Relaxed structures from a DFT study of these cases:
- a Se vacancy with added 2 H near the interface of amorphous HfO2 on monolayer WSe2
- a Se vacancy near the interface of amorphous HfO2 on monolayer WSe2

They can include metastable forms and reference structures, such as a clean host or a free molecule. Learned potentials proposed many of the starting structures, and made any amorphous part.

A periodic cell (H10Hf50O104Se31W16, charge -2), relaxed in r2SCAN+rVV10:
211
Lattice="13.1978 0 0 0 11.4296 0 0 0 20.1295" pbc="T T T"
Se 8.635 0.629 1.481
Se 5.217 0.674 1.495
Se 6.942 3.467 1.461
Se 10.259 3.477 1.55
Se 5.198 6.309 1.508
Se 8.568 6.367 1.495
Se 3.522 9.182 1.535
Se 6.912 9.236 1.512
Se 1.918 0.616 1.603
Se 11.877 0.631 1.619
Se 0.295 3.475 1.597
Se 3.516 3.455 1.553
Se 1.915 6.344 1.603
Se 11.878 6.345 1.574
Se 0.291 9.211 1.601
Se 10.239 9.227 1.574
W 6.908 5.373 3.13
W 5.199 8.247 3.133
W 6.927 11.204 3.104
W 8.585 2.503 3.16
W 5.224 2.569 3.183
W 3.578 5.359 3.209
W 10.207 5.398 3.197
W 8.554 8.264 3.172
W 3.646 11.035 3.166
W 10.189 11.128 3.246
W 1.939 2.525 3.272
W 11.852 2.536 3.269
W 0.28 5.378 3.264
W 11.852 8.24 3.254
W 1.948 8.257 3.259
W 0.308 11.1 3.293
H 5.232 11.262 4.051
H 5.151 1.492 4.476
Se 6.933 3.471 4.79
Se 5.269 6.349 4.783
Se 8.516 6.35 4.818
Se 6.863 9.278 4.775
Se 2.07 0.59 4.903
Se 11.835 0.632 4.944
Se 8.459 0.656 4.888
Se 0.288 3.483 4.944
Se 3.605 3.47 4.895
Se 10.162 3.5 4.87
Se 1.951 6.332 4.898
Se 11.817 6.334 4.92
Se 0.298 9.186 4.94
Se 3.654 9.205 4.895
Se 10.166 9.201 4.891
H 2.999 5.865 6.985
H 5.906 6.685 7.005
O 5.501 3.454 7.294
H 8.523 7.117 7.276
H 0.439 0.348 7.468
O 3.581 6.119 7.72
O 0.183 10.873 7.715
O 1.014 2.082 7.759
O 11.011 2.549 7.811
O 6.191 6.353 7.873
O 8.461 7.75 8.008
Hf 6.028 1.774 8.144
O 2.878 9.395 8.201
O 4.101 0.974 8.27
O 8.023 1.394 8.499
O 13.149 5.035 8.527
O 1.09 7.683 8.545
Hf 12.752 3.148 8.591
Hf 5.046 4.754 8.71
O 11.99 8.658 8.922
O 6.092 11.163 8.97
Hf 2.462 1.898 9.069
O 3.245 3.798 9.139
O 10.742 6.397 9.06
Hf 3.031 7.534 9.118
Hf 0.713 9.669 9.101
Hf 9.989 2.05 9.343
Hf 10.072 8.261 9.32
Hf 4.132 10.494 9.289
O 5.066 8.543 9.358
Hf 6.887 7.505 9.473
O 8.821 3.769 9.629
Hf 12.799 6.696 9.57
O 5.865 2.934 9.742
O 9.925 11.253 9.704
O 2.161 11.405 9.792
O 8.179 9.215 9.882
Hf 7.864 11.245 9.906
O 11.879 1.346 10.165
O 0.918 2.94 10.214
O 6.528 5.531 10.167
O 4.101 6.045 10.228
O 11.34 3.634 10.333
Hf 9.98 5.192 10.633
O 1.671 6.248 10.607
O 2.304 9.041 10.625
O 8.859 7.037 10.75
O 13.118 10.577 10.916
Hf 7.372 3.318 11.048
Hf 2.429 4.379 10.98
O 8.416 1.455 11.125
O 3.238 2.098 11.117
O 13.167 8.029 11.205
O 10.55 9.004 11.232
Hf 11.238 11.142 11.283
O 11.64 6.058 11.423
O 4.313 10.769 11.364
O 6.446 7.856 11.598
O 7.09 10.511 11.704
Hf 12.707 2.665 11.769
Hf 1.764 10.984 11.836
Hf 5.283 6.077 11.898
Hf 1.768 7.745 12.144
Hf 8.499 8.766 12.085
O 8.928 4.33 12.158
O 6.323 1.927 12.343
O 0.943 4.227 12.372
O 3.834 4.657 12.377
Hf 4.418 1.298 12.452
O 6.42 4.475 12.501
O 3.87 7.808 12.469
O 0.788 1.228 12.638
O 11.258 1.306 12.599
Hf 5.329 9.382 12.612
Hf 11.749 7.659 12.672
O 9.389 10.656 12.9
Hf 7.668 0.52 13.168
O 1.418 9.487 13.161
O 11.828 3.723 13.307
O 2.983 0.163 13.376
O 9.79 8.06 13.53
O 0.475 7.09 13.598
O 5.625 11.293 13.641
O 7.212 8.951 13.731
O 11.983 9.492 13.735
O 8.611 2.244 13.828
O 3.694 2.479 14.003
Hf 7.872 4.216 13.964
Hf 0.079 5.043 14.112
O 8.009 6.221 14.129
O 5.269 6.298 14.065
Hf 10.594 2.402 14.205
O 11.473 6.196 14.167
Hf 4.264 4.364 14.437
Hf 1.872 1.512 14.473
O 2.673 5.62 14.532
O 4.863 9 14.625
O 0.68 3.095 14.811
Hf 10.287 9.977 14.79
O 10.565 0.569 15.081
O 6.225 3.853 15.059
Hf 6.668 7.551 15.11
Hf 0.38 9.329 15.126
O 7.684 0.027 15.159
O 9.633 4.264 15.151
Hf 9.783 6.484 15.184
Hf 3.539 7.306 15.226
O 1.185 11.247 15.444
Hf 5.618 10.752 15.604
O 2.222 8.692 15.754
O 10.178 8.314 16.004
O 11.487 2.608 16.088
O 13.177 5.136 16.117
O 11.959 10.151 16.195
O 5.209 7.114 16.407
O 2.269 2.084 16.479
O 4.196 4.002 16.534
O 7.957 6.852 16.477
O 13.153 7.833 16.607
O 6.032 1.148 16.712
O 6.66 9.386 16.651
O 3.989 11.096 16.816
O 8.092 2.877 16.874
Hf 0.226 3.2 16.89
Hf 11.402 0.573 17.041
Hf 8.223 0.792 17.042
O 2.959 6.542 17.011
O 9.561 10.668 16.951
Hf 6.155 3.379 17.069
O 10.217 5.837 17.111
Hf 10.088 3.734 17.257
Hf 1.917 0.127 17.408
O 0.056 1.169 17.588
Hf 12.408 6.157 17.81
Hf 1.721 7.971 17.792
O 9.942 1.664 17.918
Hf 10.603 9.002 17.88
O 6.436 5.123 18.031
Hf 3.168 3.12 18.105
O 11.9 4.119 18.127
Hf 4.706 6.428 18.209
O 1.379 9.908 18.25
O 1.371 3.752 18.377
Hf 8.109 6.41 18.365
Hf 5.019 0.525 18.497
O 7.267 0.035 18.622
O 8.796 8.4 18.65
O 5.177 2.606 18.668
Hf 6.957 9.412 18.667
O 3.062 1.132 18.794
O 0.813 6.589 18.835
O 11.396 7.541 18.816
O 11.46 10.683 18.765
O 8.987 4.569 18.914
O 6.407 7.458 18.907
O 3.609 8.038 18.883
O 3.562 4.973 19.125
H 4.081 8.88 19.14
O 5.139 10.073 19.145
H 12.297 10.611 19.246
H 2.652 5.299 19.279
H 8.517 4.004 19.549

A periodic cell (H10Hf50O104Se31W16, charge -2), relaxed in r2SCAN+rVV10:
211
Lattice="13.1978 0 0 0 11.4296 0 0 0 20.1295" pbc="T T T"
Se 5.253 0.643 1.5
Se 8.612 0.658 1.502
Se 6.929 3.501 1.462
Se 10.251 3.492 1.543
Se 5.202 6.332 1.531
Se 8.571 6.37 1.509
Se 6.935 9.194 1.493
Se 1.865 0.649 1.56
Se 11.864 0.648 1.606
Se 3.536 3.444 1.57
Se 0.282 3.512 1.571
Se 1.937 6.362 1.597
Se 11.878 6.359 1.573
Se 0.305 9.216 1.594
Se 3.558 9.244 1.573
Se 10.239 9.232 1.572
W 5.293 2.544 3.129
W 6.913 5.38 3.146
W 1.883 2.521 3.245
W 8.559 2.568 3.163
W 3.576 5.366 3.208
W 10.212 5.401 3.198
W 5.26 8.28 3.159
W 8.562 8.267 3.19
W 11.857 8.254 3.248
W 6.929 11.09 3.157
W 10.195 11.133 3.239
W 3.563 11.19 3.162
W 11.851 2.561 3.256
W 0.291 5.401 3.258
W 1.967 8.272 3.255
W 0.3 11.114 3.278
H 4.542 1.06 4.062
H 5.893 0.133 4.399
Se 3.631 3.428 4.848
Se 6.903 3.449 4.818
Se 8.532 6.342 4.831
Se 5.262 6.355 4.789
Se 6.894 9.221 4.841
Se 1.989 0.634 4.927
Se 8.497 0.67 4.86
Se 11.832 0.65 4.927
Se 0.284 3.51 4.936
Se 10.166 3.511 4.873
Se 1.964 6.349 4.901
Se 11.826 6.349 4.913
Se 0.311 9.197 4.928
Se 10.186 9.215 4.896
Se 3.674 9.306 4.859
H 3.003 5.869 6.98
H 5.906 6.679 7.004
O 5.486 3.454 7.297
H 8.525 7.108 7.278
H 0.428 0.352 7.477
O 3.577 6.118 7.723
O 0.176 10.875 7.718
O 1.01 2.083 7.762
O 11.007 2.549 7.811
O 6.189 6.349 7.874
O 8.46 7.746 8.006
Hf 6.023 1.773 8.138
O 2.872 9.395 8.203
O 4.095 0.974 8.27
O 8.02 1.393 8.494
O 13.146 5.035 8.53
O 1.087 7.683 8.547
Hf 12.747 3.148 8.594
Hf 5.04 4.753 8.712
O 11.988 8.658 8.923
O 6.089 11.162 8.965
Hf 2.458 1.899 9.071
O 3.239 3.798 9.142
O 10.74 6.396 9.06
Hf 3.028 7.534 9.119
Hf 0.71 9.67 9.101
Hf 9.985 2.05 9.342
Hf 10.069 8.261 9.319
Hf 4.129 10.494 9.287
O 5.063 8.543 9.358
Hf 6.885 7.503 9.472
O 8.818 3.77 9.627
Hf 12.797 6.696 9.572
O 5.862 2.931 9.74
O 9.922 11.252 9.702
O 2.157 11.405 9.793
O 8.176 9.214 9.877
Hf 7.86 11.245 9.902
O 11.875 1.346 10.165
O 0.914 2.94 10.216
O 6.525 5.528 10.168
O 4.097 6.045 10.23
O 11.337 3.634 10.335
Hf 9.978 5.192 10.632
O 1.668 6.249 10.609
O 2.3 9.042 10.627
O 8.856 7.037 10.748
O 13.115 10.578 10.918
Hf 7.367 3.32 11.045
Hf 2.426 4.38 10.982
O 8.413 1.455 11.121
O 3.235 2.098 11.118
O 13.164 8.029 11.208
O 10.548 9.003 11.23
Hf 11.234 11.142 11.282
O 11.637 6.059 11.424
O 4.312 10.77 11.361
O 6.443 7.855 11.595
O 7.09 10.51 11.7
Hf 12.706 2.664 11.771
Hf 1.76 10.985 11.837
Hf 5.281 6.076 11.898
Hf 1.766 7.746 12.145
Hf 8.498 8.765 12.082
O 8.926 4.328 12.156
O 6.322 1.927 12.341
O 0.941 4.227 12.374
O 3.832 4.656 12.379
Hf 4.417 1.298 12.45
O 6.419 4.474 12.501
O 3.869 7.806 12.468
O 0.786 1.228 12.643
O 11.256 1.305 12.6
Hf 5.327 9.381 12.608
Hf 11.748 7.659 12.674
O 9.39 10.656 12.898
Hf 7.668 0.521 13.162
O 1.416 9.488 13.163
O 11.83 3.721 13.312
O 2.983 0.162 13.375
O 9.787 8.058 13.528
O 0.475 7.091 13.602
O 5.625 11.293 13.636
O 7.209 8.95 13.726
O 11.981 9.491 13.737
O 8.611 2.242 13.827
O 3.695 2.476 14.004
Hf 7.872 4.214 13.961
Hf 0.081 5.043 14.116
O 8.009 6.218 14.126
O 5.266 6.296 14.066
Hf 10.594 2.401 14.206
O 11.474 6.195 14.168
Hf 4.263 4.362 14.44
Hf 1.874 1.51 14.476
O 2.672 5.618 14.537
O 4.859 9 14.621
O 0.687 3.097 14.816
Hf 10.284 9.977 14.79
O 10.563 0.569 15.084
O 6.225 3.851 15.058
O 9.635 4.262 15.15
Hf 6.667 7.549 15.105
Hf 0.38 9.327 15.127
O 7.687 0.023 15.152
Hf 9.782 6.481 15.182
Hf 3.538 7.305 15.228
O 1.186 11.245 15.447
Hf 5.619 10.751 15.597
O 2.219 8.688 15.758
O 10.184 8.31 16
O 11.493 2.607 16.088
O 13.178 5.136 16.121
O 11.96 10.15 16.196
O 5.21 7.116 16.407
O 2.273 2.081 16.484
O 4.199 3.998 16.537
O 7.958 6.851 16.471
O 13.15 7.835 16.617
O 6.666 9.378 16.632
O 6.037 1.143 16.709
O 3.993 11.094 16.811
O 8.096 2.874 16.87
Hf 0.232 3.199 16.893
O 9.563 10.662 16.948
Hf 11.407 0.572 17.041
Hf 8.228 0.79 17.035
O 2.963 6.543 17.016
Hf 6.159 3.377 17.068
O 10.21 5.835 17.114
Hf 10.092 3.73 17.256
Hf 1.922 0.125 17.41
O 0.061 1.168 17.591
Hf 12.409 6.154 17.815
Hf 1.723 7.969 17.798
O 9.945 1.661 17.915
Hf 10.617 8.998 17.874
O 6.442 5.12 18.028
Hf 3.176 3.117 18.112
O 11.902 4.117 18.128
Hf 4.712 6.429 18.211
O 1.387 9.906 18.254
O 1.379 3.751 18.38
Hf 8.12 6.406 18.357
Hf 5.028 0.517 18.494
O 7.277 0.028 18.613
O 8.805 8.396 18.64
Hf 6.967 9.405 18.64
O 5.188 2.598 18.668
O 3.072 1.125 18.797
O 0.813 6.587 18.839
O 11.393 7.535 18.821
O 11.46 10.682 18.765
O 8.989 4.562 18.914
O 6.417 7.455 18.902
O 3.607 8.026 18.903
O 3.58 4.968 19.129
O 5.154 10.063 19.13
H 4.075 8.865 19.168
H 2.672 5.293 19.3
H 12.286 10.62 19.264
H 8.513 3.993 19.538

A periodic cell (H10Hf50O104Se31W16, charge -1, net moment 1 μB), relaxed in r2SCAN+rVV10:
211
Lattice="13.1978 0 0 0 11.4296 0 0 0 20.1295" pbc="T T T"
Se 8.596 0.625 1.53
Se 5.247 0.676 1.517
Se 3.535 3.461 1.547
Se 6.959 3.496 1.46
Se 5.219 6.324 1.508
Se 8.602 6.377 1.511
Se 3.558 9.204 1.543
Se 6.95 9.205 1.496
Se 1.938 0.616 1.601
Se 11.881 0.632 1.615
Se 0.311 3.474 1.602
Se 10.267 3.471 1.562
Se 11.894 6.344 1.583
Se 1.933 6.352 1.595
Se 0.31 9.214 1.605
Se 10.254 9.234 1.582
W 6.93 5.393 3.134
W 5.253 8.259 3.138
W 6.878 11.091 3.136
W 8.562 2.546 3.179
W 5.277 2.616 3.163
W 3.591 5.365 3.203
W 10.228 5.392 3.208
W 8.571 8.273 3.195
W 3.667 11.058 3.185
W 1.967 2.521 3.27
W 11.866 2.528 3.274
W 0.303 5.384 3.264
W 11.869 8.243 3.26
W 1.972 8.259 3.256
W 0.322 11.106 3.292
W 10.204 11.128 3.256
H 5.265 11.227 4.112
H 5.302 1.522 4.449
Se 6.941 3.516 4.81
Se 8.545 6.35 4.828
Se 5.278 6.354 4.78
Se 6.88 9.225 4.835
Se 2.074 0.598 4.913
Se 8.45 0.648 4.861
Se 0.312 3.485 4.939
Se 3.634 3.475 4.884
Se 10.18 3.495 4.885
Se 1.97 6.337 4.895
Se 11.842 6.334 4.925
Se 0.322 9.19 4.94
Se 3.675 9.205 4.891
Se 10.194 9.208 4.907
Se 11.85 0.632 4.951
H 5.857 6.685 7.014
H 2.916 5.812 7.053
O 5.481 3.441 7.288
H 8.506 7.079 7.285
H 0.404 0.366 7.498
O 3.558 6.117 7.712
O 0.155 10.882 7.716
O 0.985 2.098 7.766
O 11.015 2.516 7.832
O 6.16 6.339 7.869
O 8.433 7.738 7.991
Hf 6.003 1.765 8.157
O 2.853 9.398 8.194
O 4.071 0.975 8.269
O 8.004 1.381 8.492
O 13.137 5.058 8.503
O 1.069 7.691 8.547
Hf 12.734 3.179 8.61
Hf 5.018 4.743 8.713
O 11.968 8.66 8.915
O 10.717 6.402 9.04
O 6.068 11.155 8.958
Hf 2.434 1.901 9.074
O 3.21 3.803 9.14
Hf 3.011 7.538 9.121
Hf 0.684 9.676 9.107
Hf 10.044 8.268 9.305
O 5.037 8.538 9.344
Hf 4.108 10.492 9.283
Hf 9.973 2.03 9.362
Hf 6.862 7.493 9.466
O 8.806 3.755 9.617
Hf 12.771 6.709 9.566
O 5.833 2.93 9.743
O 9.908 11.224 9.721
O 2.131 11.408 9.789
O 8.145 9.204 9.858
Hf 7.848 11.232 9.895
O 0.88 2.933 10.23
O 6.508 5.511 10.164
O 4.085 6.044 10.221
O 11.8 1.341 10.27
O 11.334 3.646 10.33
Hf 9.957 5.194 10.608
O 1.653 6.257 10.611
O 2.28 9.05 10.625
O 8.821 7.03 10.725
O 13.091 10.585 10.927
Hf 7.353 3.318 11.039
Hf 2.394 4.381 10.99
O 8.414 1.45 11.116
O 3.208 2.098 11.116
O 13.143 8.036 11.203
O 10.517 8.983 11.219
Hf 11.199 11.111 11.347
O 11.607 6.072 11.408
O 4.298 10.77 11.355
O 6.414 7.848 11.58
O 7.08 10.502 11.691
Hf 12.672 2.656 11.806
Hf 1.738 11.006 11.829
Hf 5.257 6.069 11.892
O 8.9 4.341 12.134
Hf 1.74 7.754 12.14
Hf 8.468 8.743 12.069
O 6.307 1.91 12.306
Hf 4.404 1.294 12.436
O 0.908 4.245 12.38
O 3.797 4.668 12.383
O 6.383 4.457 12.502
O 3.842 7.808 12.454
Hf 5.298 9.372 12.602
O 0.785 1.248 12.655
O 11.277 1.251 12.728
Hf 11.717 7.663 12.665
O 9.385 10.664 12.879
Hf 7.656 0.519 13.138
O 1.385 9.509 13.163
O 11.811 3.716 13.341
O 2.972 0.165 13.37
O 9.758 8.045 13.503
O 0.455 7.115 13.617
O 5.62 11.295 13.628
O 7.168 8.935 13.707
O 11.923 9.536 13.675
O 8.571 2.253 13.802
Hf 7.861 4.227 13.944
O 3.7 2.479 13.995
Hf 0.065 5.055 14.132
O 7.994 6.228 14.097
O 5.242 6.301 14.057
Hf 10.552 2.409 14.243
O 11.462 6.198 14.157
Hf 4.271 4.363 14.438
Hf 1.884 1.526 14.473
O 2.667 5.607 14.568
O 4.814 8.999 14.623
O 0.707 3.129 14.833
Hf 10.238 10.036 14.789
O 6.234 3.873 15.063
O 9.623 4.263 15.137
Hf 6.653 7.537 15.094
Hf 0.344 9.389 15.071
O 7.718 11.356 15.121
Hf 9.769 6.492 15.159
O 10.272 0.648 15.265
Hf 3.508 7.294 15.251
O 1.215 11.242 15.446
Hf 5.634 10.732 15.574
O 2.094 8.616 15.769
O 10.17 8.346 15.942
O 11.514 2.602 16.095
O 11.936 10.288 16.054
O 13.17 5.183 16.15
O 7.961 6.832 16.443
O 5.2 7.096 16.401
O 2.292 2.08 16.483
O 4.219 3.986 16.532
O 6.071 1.135 16.647
O 6.687 9.341 16.594
O 12.934 7.996 16.785
O 4.013 11.074 16.808
O 8.13 2.865 16.855
Hf 0.251 3.216 16.897
Hf 8.302 0.781 16.951
Hf 11.408 0.581 17.125
Hf 6.194 3.39 17.066
O 10.226 5.838 17.089
O 2.954 6.572 17.057
O 9.61 10.612 17.129
Hf 10.102 3.73 17.258
Hf 1.951 0.143 17.413
O 0.087 1.187 17.597
Hf 1.696 8.004 17.819
Hf 10.792 8.921 17.801
Hf 12.388 6.127 17.891
O 9.968 1.686 17.977
O 6.455 5.131 18.035
Hf 3.211 3.118 18.102
O 11.909 4.1 18.158
Hf 4.739 6.468 18.226
Hf 8.167 6.426 18.334
O 1.391 9.944 18.303
Hf 5.081 0.505 18.443
O 1.415 3.769 18.373
O 7.311 0.051 18.544
O 8.877 8.371 18.59
Hf 7.082 9.426 18.569
O 5.228 2.585 18.653
O 11.699 10.57 18.716
O 3.115 1.126 18.789
O 9.014 4.571 18.913
O 0.817 6.611 18.864
O 11.306 7.43 18.918
O 6.463 7.488 18.889
O 3.619 8.089 18.881
H 12.623 10.459 19.002
O 3.617 4.977 19.126
H 4.12 8.92 19.119
O 5.249 10.073 19.128
H 2.699 5.295 19.249
H 8.517 3.995 19.513

A periodic cell (H10Hf50O104Se31W16, charge -1, net moment 1 μB), relaxed in r2SCAN+rVV10:
211
Lattice="13.1978 0 0 0 11.4296 0 0 0 20.1295" pbc="T T T"
Se 5.192 0.629 1.519
Se 8.61 0.641 1.485
Se 6.925 3.494 1.464
Se 10.266 3.493 1.531
Se 5.195 6.328 1.548
Se 8.559 6.381 1.516
Se 6.907 9.242 1.531
Se 1.869 0.626 1.562
Se 11.854 0.631 1.593
Se 3.557 3.432 1.574
Se 0.304 3.474 1.589
Se 1.93 6.318 1.601
Se 11.874 6.34 1.569
Se 0.285 9.189 1.587
Se 3.532 9.175 1.553
Se 10.219 9.218 1.571
W 5.309 2.527 3.146
W 8.587 2.545 3.146
W 6.927 11.213 3.128
W 3.578 5.336 3.227
W 6.909 5.385 3.151
W 10.204 5.398 3.197
W 11.84 8.236 3.245
W 5.214 8.279 3.176
W 8.539 8.281 3.198
W 3.525 11.067 3.2
W 10.186 11.124 3.234
W 1.934 2.487 3.265
W 11.849 2.534 3.252
W 0.284 5.373 3.258
W 1.939 8.231 3.255
W 0.283 11.092 3.27
H 5.99 1.069 4.1
H 4.514 0.177 4.459
Se 6.943 3.473 4.803
Se 5.258 6.346 4.802
Se 8.524 6.355 4.834
Se 6.848 9.313 4.816
Se 1.957 0.59 4.927
Se 11.824 0.63 4.925
Se 8.51 0.681 4.869
Se 3.655 3.382 4.877
Se 0.29 3.476 4.93
Se 10.173 3.502 4.868
Se 1.945 6.31 4.906
Se 11.819 6.332 4.913
Se 0.284 9.175 4.927
Se 3.607 9.198 4.893
Se 10.17 9.208 4.896
H 5.871 6.711 7.023
H 2.93 5.797 7.069
O 5.515 3.455 7.291
H 8.526 7.09 7.297
H 0.426 0.361 7.502
O 3.581 6.12 7.71
O 0.179 10.871 7.704
O 1.005 2.085 7.758
O 11.011 2.544 7.81
O 6.179 6.362 7.875
O 8.459 7.747 8.005
Hf 6.02 1.778 8.165
O 2.879 9.396 8.192
O 4.092 0.977 8.263
O 8.019 1.393 8.491
O 13.148 5.041 8.51
O 1.091 7.685 8.54
Hf 12.746 3.156 8.6
Hf 5.044 4.757 8.713
O 11.99 8.657 8.917
O 6.087 11.165 8.971
Hf 2.455 1.902 9.07
O 3.239 3.803 9.128
O 10.74 6.398 9.054
Hf 3.031 7.539 9.122
Hf 0.708 9.67 9.1
Hf 9.988 2.05 9.348
Hf 10.071 8.263 9.32
Hf 4.126 10.497 9.285
O 5.061 8.544 9.359
Hf 6.886 7.508 9.477
O 8.82 3.771 9.625
Hf 12.799 6.698 9.566
O 9.925 11.253 9.705
O 5.853 2.942 9.752
O 2.155 11.408 9.786
O 8.178 9.216 9.874
Hf 7.864 11.244 9.902
O 11.869 1.35 10.18
O 0.914 2.945 10.215
O 6.529 5.532 10.164
O 4.1 6.041 10.227
O 11.342 3.64 10.33
Hf 9.979 5.196 10.629
O 1.671 6.252 10.601
O 2.304 9.043 10.619
O 8.857 7.04 10.747
O 13.117 10.581 10.915
Hf 7.373 3.325 11.047
Hf 2.428 4.382 10.98
O 8.419 1.458 11.118
O 3.234 2.104 11.111
O 13.167 8.032 11.202
O 10.55 9.003 11.229
Hf 11.235 11.141 11.293
O 11.639 6.064 11.419
O 4.306 10.775 11.359
O 6.444 7.858 11.595
O 7.092 10.513 11.697
Hf 12.706 2.668 11.777
Hf 1.764 10.992 11.833
Hf 5.28 6.078 11.896
Hf 1.765 7.75 12.141
Hf 8.499 8.768 12.082
O 8.928 4.332 12.154
O 6.325 1.93 12.335
Hf 4.418 1.307 12.447
O 0.942 4.237 12.373
O 3.831 4.66 12.379
O 6.419 4.478 12.5
O 3.869 7.809 12.459
O 0.792 1.236 12.64
O 11.267 1.3 12.621
Hf 5.324 9.385 12.6
Hf 11.748 7.664 12.668
O 9.393 10.662 12.892
Hf 7.671 0.525 13.158
O 1.42 9.495 13.159
O 11.832 3.725 13.316
O 2.986 0.17 13.373
O 9.788 8.064 13.527
O 0.475 7.107 13.607
O 5.628 11.299 13.628
O 7.207 8.956 13.724
O 11.977 9.507 13.719
O 8.607 2.249 13.824
O 3.697 2.483 14.003
Hf 7.872 4.219 13.96
Hf 0.084 5.05 14.117
O 8.01 6.224 14.119
O 5.262 6.301 14.062
Hf 10.59 2.406 14.21
O 11.475 6.201 14.164
Hf 4.262 4.37 14.437
Hf 1.876 1.517 14.472
O 2.669 5.625 14.538
O 4.854 9.005 14.615
O 0.692 3.108 14.819
Hf 10.286 9.986 14.784
O 7.692 0.012 15.149
O 10.505 0.585 15.116
O 6.226 3.861 15.059
Hf 6.663 7.549 15.091
Hf 0.378 9.336 15.112
O 9.635 4.267 15.15
Hf 9.784 6.487 15.175
Hf 3.532 7.311 15.229
O 1.19 11.248 15.444
Hf 5.621 10.755 15.581
O 2.208 8.692 15.765
O 10.186 8.319 15.993
O 11.497 2.61 16.092
O 13.177 5.148 16.125
O 11.957 10.173 16.169
O 5.208 7.123 16.402
O 2.277 2.085 16.483
O 4.202 4.01 16.539
O 7.955 6.864 16.463
O 13.129 7.861 16.637
O 6.662 9.382 16.627
O 6.039 1.151 16.69
O 3.996 11.095 16.806
O 8.101 2.881 16.876
Hf 0.233 3.209 16.892
Hf 8.236 0.795 17.022
O 2.958 6.551 17.02
O 9.565 10.66 16.995
Hf 11.404 0.577 17.054
Hf 6.162 3.382 17.063
O 10.203 5.844 17.114
Hf 10.095 3.737 17.255
Hf 1.918 0.132 17.405
O 0.064 1.175 17.59
Hf 12.409 6.162 17.823
Hf 1.719 7.984 17.799
O 9.949 1.669 17.931
Hf 10.63 8.991 17.864
O 6.445 5.127 18.029
Hf 3.179 3.119 18.102
O 11.903 4.126 18.134
Hf 4.713 6.434 18.201
Hf 8.125 6.414 18.341
O 1.38 9.921 18.276
O 1.384 3.754 18.384
Hf 5.028 0.517 18.464
O 7.271 0.039 18.602
O 8.808 8.401 18.645
Hf 6.975 9.411 18.616
O 5.191 2.595 18.666
O 3.074 1.128 18.795
O 0.814 6.601 18.848
O 11.376 7.523 18.841
O 11.528 10.655 18.757
O 8.992 4.572 18.92
O 6.418 7.464 18.91
O 3.615 8.04 18.896
O 3.581 4.972 19.136
H 4.097 8.881 19.139
O 5.164 10.075 19.146
H 12.415 10.545 19.131
H 2.667 5.297 19.267
H 8.49 3.991 19.509
